Relaxed structures: Pnma NaMgF3(101) on Ia-3 Lu2O3(100)

2 cells of NaMgF3(101) on 1 of Lu2O3(100), with [1-1-1] along [001]; the film is strained by −4.1% and −4.4% in the plane and +3.4% along its normal. The learned potential PET-MAD placed the film on the substrate, for up to three pairs of terminations. DFT then relaxed up to 6 Å on each side of the interface, with the rest of the substrate held and the rest of the film rigid, and the same atoms of each slab alone.

The interface (F120Lu64Mg40Na40O96), relaxed in r2SCAN+rVV10:
360
Lattice="10.2395 0 0 0 10.2395 0 0 0 56" pbc="T T F"
O 6.517 3.846 7.066
O 8.832 6.405 7.063
Lu 7.676 5.127 8.205
Lu 5.659 2.553 8.299
Lu 9.704 7.688 8.302
Lu 2.559 0.004 8.692
O 3.798 1.747 9.087
O 1.325 8.504 9.086
O 6.686 1.093 9.375
O 9.054 3.707 9.359
O 6.299 6.54 9.356
O 8.674 9.147 9.373
O 1.27 1.055 9.866
O 6.228 3.75 9.905
O 9.127 6.491 9.903
O 3.849 9.192 9.867
Lu 7.818 2.479 10.598
Lu 7.538 7.766 10.596
Lu 5.226 0.359 10.707
Lu 10.132 9.886 10.707
Lu 2.593 2.447 10.793
Lu 9.99 4.841 10.824
Lu 5.369 5.402 10.824
Lu 2.527 7.798 10.793
O 3.978 3.891 11.744
O 1.143 6.353 11.743
O 9.189 1.201 11.789
O 6.17 9.043 11.79
O 1.203 3.571 12.04
O 3.92 6.671 12.039
O 3.575 1.12 12.072
O 1.545 9.122 12.072
O 6.389 1.565 12.219
O 8.62 3.979 12.154
O 6.742 6.266 12.152
O 8.974 8.679 12.219
Lu 2.561 5.123 12.931
Lu 7.679 0.001 13.001
Lu 4.814 2.562 13.31
Lu 9.9 2.554 13.319
Lu 0.304 7.681 13.311
Lu 5.458 7.688 13.318
Lu 2.559 0 13.665
Lu 7.678 5.121 13.706
O 1.23 1.562 14.453
O 6.349 3.558 14.453
O 9.01 6.682 14.453
O 3.89 8.678 14.453
O 8.678 1.11 14.573
O 3.558 4.01 14.573
O 1.562 6.229 14.573
O 6.682 9.13 14.573
O 4.01 1.23 14.906
O 9.13 3.89 14.906
O 6.229 6.349 14.906
O 1.11 9.01 14.906
Lu 0 0.339 15.903
Lu 2.56 2.56 15.903
Lu 7.68 2.56 15.903
Lu 5.12 4.78 15.903
Lu 0 5.459 15.903
Lu 2.56 7.68 15.903
Lu 7.68 7.68 15.903
Lu 5.12 9.9 15.903
O 6.229 1.23 16.901
O 1.11 3.89 16.901
O 4.01 6.349 16.901
O 9.13 9.01 16.901
O 1.562 1.11 17.234
O 6.682 4.01 17.234
O 8.678 6.229 17.234
O 3.558 9.13 17.234
O 9.01 1.562 17.354
O 3.89 3.558 17.354
O 1.23 6.682 17.354
O 6.349 8.678 17.354
Lu 7.68 0 18.124
Lu 2.56 5.12 18.124
Lu 0.339 2.56 18.463
Lu 5.459 2.56 18.463
Lu 4.78 7.68 18.463
Lu 9.9 7.68 18.463
Lu 2.56 0 18.803
Lu 7.68 5.12 18.803
O 3.89 1.562 19.573
O 9.01 3.558 19.573
O 6.349 6.682 19.573
O 1.23 8.678 19.573
O 6.682 1.11 19.693
O 1.562 4.01 19.693
O 3.558 6.229 19.693
O 8.678 9.13 19.693
O 1.11 1.23 20.025
O 6.229 3.89 20.025
O 9.13 6.349 20.025
O 4.01 9.01 20.025
Lu 5.12 0.339 21.023
Lu 2.56 2.56 21.023
Lu 7.68 2.56 21.023
Lu 0 4.78 21.023
Lu 5.12 5.459 21.023
Lu 2.56 7.68 21.023
Lu 7.68 7.68 21.023
Lu 0 9.9 21.023
O 9.13 1.23 22.021
O 4.01 3.89 22.021
O 1.11 6.349 22.021
O 6.229 9.01 22.021
O 3.558 1.11 22.353
O 8.678 4.01 22.353
O 6.682 6.229 22.353
O 1.562 9.13 22.353
O 6.349 1.562 22.474
O 1.23 3.558 22.474
O 3.89 6.682 22.474
O 9.01 8.678 22.474
Lu 2.564 5.122 23.185
Lu 7.678 10.235 23.217
Lu 4.761 2.538 23.592
Lu 9.923 2.547 23.589
Lu 0.352 7.704 23.586
Lu 5.433 7.681 23.609
Lu 2.555 0.005 23.935
Lu 7.666 5.122 23.98
O 1.246 1.569 24.71
O 3.477 3.965 24.745
O 1.636 6.28 24.712
O 3.863 8.686 24.689
O 8.691 1.087 24.801
O 6.304 3.574 24.837
O 9.034 6.666 24.829
O 6.684 9.131 24.801
O 4.042 1.206 25.13
O 9.063 3.853 25.134
O 1.05 9.053 25.124
O 6.28 6.369 25.186
Lu 0.217 5.37 25.937
Lu 4.881 4.819 26.019
Lu 7.687 2.38 26.067
Lu 7.682 7.874 26.107
Lu 0.04 0.355 26.213
Lu 5.074 9.888 26.192
Lu 2.645 2.46 26.276
Lu 2.428 7.783 26.269
O 3.962 6.416 26.981
O 6.398 1.058 27.063
O 1.096 3.797 27.052
O 8.95 9.222 27.146
O 1.036 6.574 27.354
O 1.491 1.14 27.52
O 3.935 3.694 27.484
O 3.628 9.1 27.484
O 8.937 1.764 27.695
O 6.393 8.571 27.68
Lu 2.46 5.17 28.257
Lu 7.643 0.047 28.374
Lu 4.605 7.681 28.593
Lu 0.468 2.51 28.664
O 2.978 6.758 29.428
O 1.679 3.912 29.77
F 6.486 1.312 30.161
F 6.325 6.391 30.178
F 8.898 0.653 30.317
F 9.444 3.272 30.47
F 9.159 5.949 30.545
F 1.104 1.394 30.56
F 4.406 8.609 30.644
F 6.93 9.058 30.552
F 3.806 1.146 30.72
Mg 5.251 0.013 30.887
Mg 7.92 7.319 30.872
Mg 7.92 2.303 30.958
Mg 2.611 2.614 31.053
Mg 0.407 4.795 31.106
Mg 0.231 10.035 31.135
Mg 5.439 4.979 31.244
Mg 2.748 7.456 31.159
F 6.949 3.871 31.346
F 9.323 8.536 31.428
F 1.798 9.083 31.354
F 4.222 3.574 31.555
F 4.111 6.195 31.59
F 1.349 6.323 31.819
F 1.523 3.659 32.269
Na 5.344 7.577 32.812
F 5.343 10.119 32.843
F 8.128 1.988 32.876
F 7.644 7.116 32.862
Na 7.86 9.875 32.878
Na 2.918 5.101 33.017
F 0.085 0.209 33.057
Na 4.941 2.219 33.144
Na 0.1 2.384 33.128
F 9.761 4.84 33.103
Na 10.133 7.227 33.126
F 2.771 1.703 33.152
F 5.595 5.323 33.23
F 3.224 7.742 33.229
Na 7.671 4.715 33.349
Na 2.543 9.828 33.293
F 6.301 3.253 34.536
F 1.131 8.425 34.552
F 3.672 3.841 34.673
F 1.723 5.79 34.731
F 8.747 8.934 34.653
F 6.925 0.544 34.793
F 6.088 8.245 34.795
F 1.011 3.149 34.932
Mg 0.113 4.827 35.035
Mg 2.685 2.241 35.052
Mg 7.757 2.199 35.079
Mg 5.265 4.795 35.096
Mg 2.668 7.413 35.08
Mg 7.763 7.373 35.07
Mg 0.1 9.912 35.06
Mg 5.266 9.947 35.082
F 4.398 1.376 35.268
F 9.43 6.487 35.252
F 8.742 3.807 35.374
F 1.699 0.644 35.452
F 9.314 1.205 35.525
F 6.86 5.771 35.505
F 3.652 9.027 35.471
F 4.173 6.307 35.566
Na 2.772 4.908 36.783
Na 7.892 10.028 36.783
Na 0.276 2.415 36.894
Na 5.396 7.535 36.894
F 7.254 2.199 37.026
F 2.636 2.701 37.05
F 5.181 4.272 37.026
F 0.564 4.776 37.048
F 2.134 7.319 37.026
F 7.756 7.821 37.05
F 0.061 9.392 37.026
F 5.684 9.895 37.048
Na 7.541 4.552 37.182
Na 2.421 9.672 37.182
Na 5.045 2.065 37.294
Na 10.165 7.185 37.294
F 3.66 0.678 38.472
F 8.78 5.798 38.472
F 0.994 1.196 38.607
F 9.295 3.133 38.602
F 6.113 6.315 38.607
F 4.175 8.253 38.602
F 8.598 0.496 38.753
F 3.478 5.616 38.753
Mg 2.588 2.166 38.994
Mg 7.707 2.165 38.994
Mg 0.027 4.725 38.992
Mg 5.148 4.725 38.993
Mg 2.587 7.284 38.994
Mg 7.707 7.285 38.994
Mg 0.028 9.845 38.993
Mg 5.146 9.845 38.992
F 6.815 3.834 39.235
F 1.695 8.953 39.235
F 6.117 1.199 39.381
F 4.179 3.137 39.387
F 0.997 6.319 39.381
F 9.299 8.257 39.387
F 1.512 3.653 39.512
F 6.632 8.773 39.512
Na 0.129 2.265 40.695
Na 5.249 7.385 40.695
Na 2.753 4.892 40.806
Na 7.873 10.012 40.806
F 2.538 1.63 40.938
F 9.731 4.676 40.938
F 7.658 6.749 40.938
F 4.611 9.796 40.938
F 10.233 0.059 40.962
F 8.161 2.133 40.96
F 5.113 5.178 40.962
F 3.041 7.253 40.96
Na 4.898 1.909 41.094
Na 10.018 7.029 41.094
Na 7.522 4.542 41.206
Na 2.402 9.662 41.206
F 6.137 3.155 42.384
F 1.018 8.275 42.384
F 6.652 0.491 42.514
F 3.471 3.673 42.52
F 1.532 5.61 42.514
F 8.591 8.792 42.52
F 0.835 2.973 42.665
F 5.955 8.093 42.665
Mg 2.505 2.082 42.905
Mg 7.623 2.082 42.904
Mg 5.065 4.643 42.906
Mg 10.184 4.642 42.906
Mg 2.504 7.202 42.904
Mg 7.625 7.202 42.905
Mg 5.064 9.761 42.906
Mg 10.184 9.762 42.906
F 4.172 1.191 43.147
F 9.292 6.311 43.147
F 1.537 0.495 43.299
F 8.594 3.676 43.294
F 6.657 5.614 43.299
F 3.474 8.796 43.294
F 9.109 1.01 43.424
F 3.99 6.13 43.424
Na 2.602 4.742 44.607
Na 7.722 9.861 44.607
Na 0.109 2.244 44.731
Na 5.229 7.364 44.731
F 7.093 2.028 44.85
F 1.974 7.147 44.85
F 2.458 2.518 44.894
F 5.008 4.113 44.851
F 0.379 4.597 44.892
F 7.578 7.638 44.894
F 10.128 9.233 44.851
F 5.499 9.717 44.892
Na 7.38 4.391 44.993
Na 2.26 9.511 44.993
Na 4.863 1.883 45.131
Na 9.983 7.003 45.131
F 3.466 0.486 46.363
F 8.586 5.606 46.363
F 0.793 1.058 46.494
F 9.155 2.935 46.485
F 5.913 6.178 46.494
F 4.035 8.055 46.485
F 8.416 0.315 46.593
F 3.296 5.434 46.593
Mg 7.535 1.996 46.822
Mg 4.979 4.553 46.821
Mg 2.415 7.116 46.822
Mg 10.099 9.672 46.821
Mg 2.401 2.007 46.857
Mg 10.107 4.538 46.856
Mg 7.521 7.126 46.857
Mg 4.987 9.658 46.856
F 6.658 3.676 47.008
F 1.538 8.796 47.008
F 5.924 1.048 47.19
F 4.028 2.946 47.197
F 0.804 6.167 47.19
F 9.148 8.066 47.197
F 1.384 3.524 47.418
F 6.504 8.644 47.418
Na 10.18 2.073 48.62
Na 5.06 7.193 48.62
Na 2.677 4.809 48.662
Na 7.797 9.929 48.662
F 2.375 1.537 48.827
F 7.847 1.972 48.816
F 9.637 4.514 48.826
F 4.956 4.865 48.817
F 7.495 6.657 48.827
F 2.727 7.092 48.816
F 4.518 9.634 48.826
F 10.075 9.985 48.817
Na 4.631 1.646 48.869
Na 7.391 4.408 48.926
Na 9.751 6.766 48.869
Na 2.271 9.528 48.926
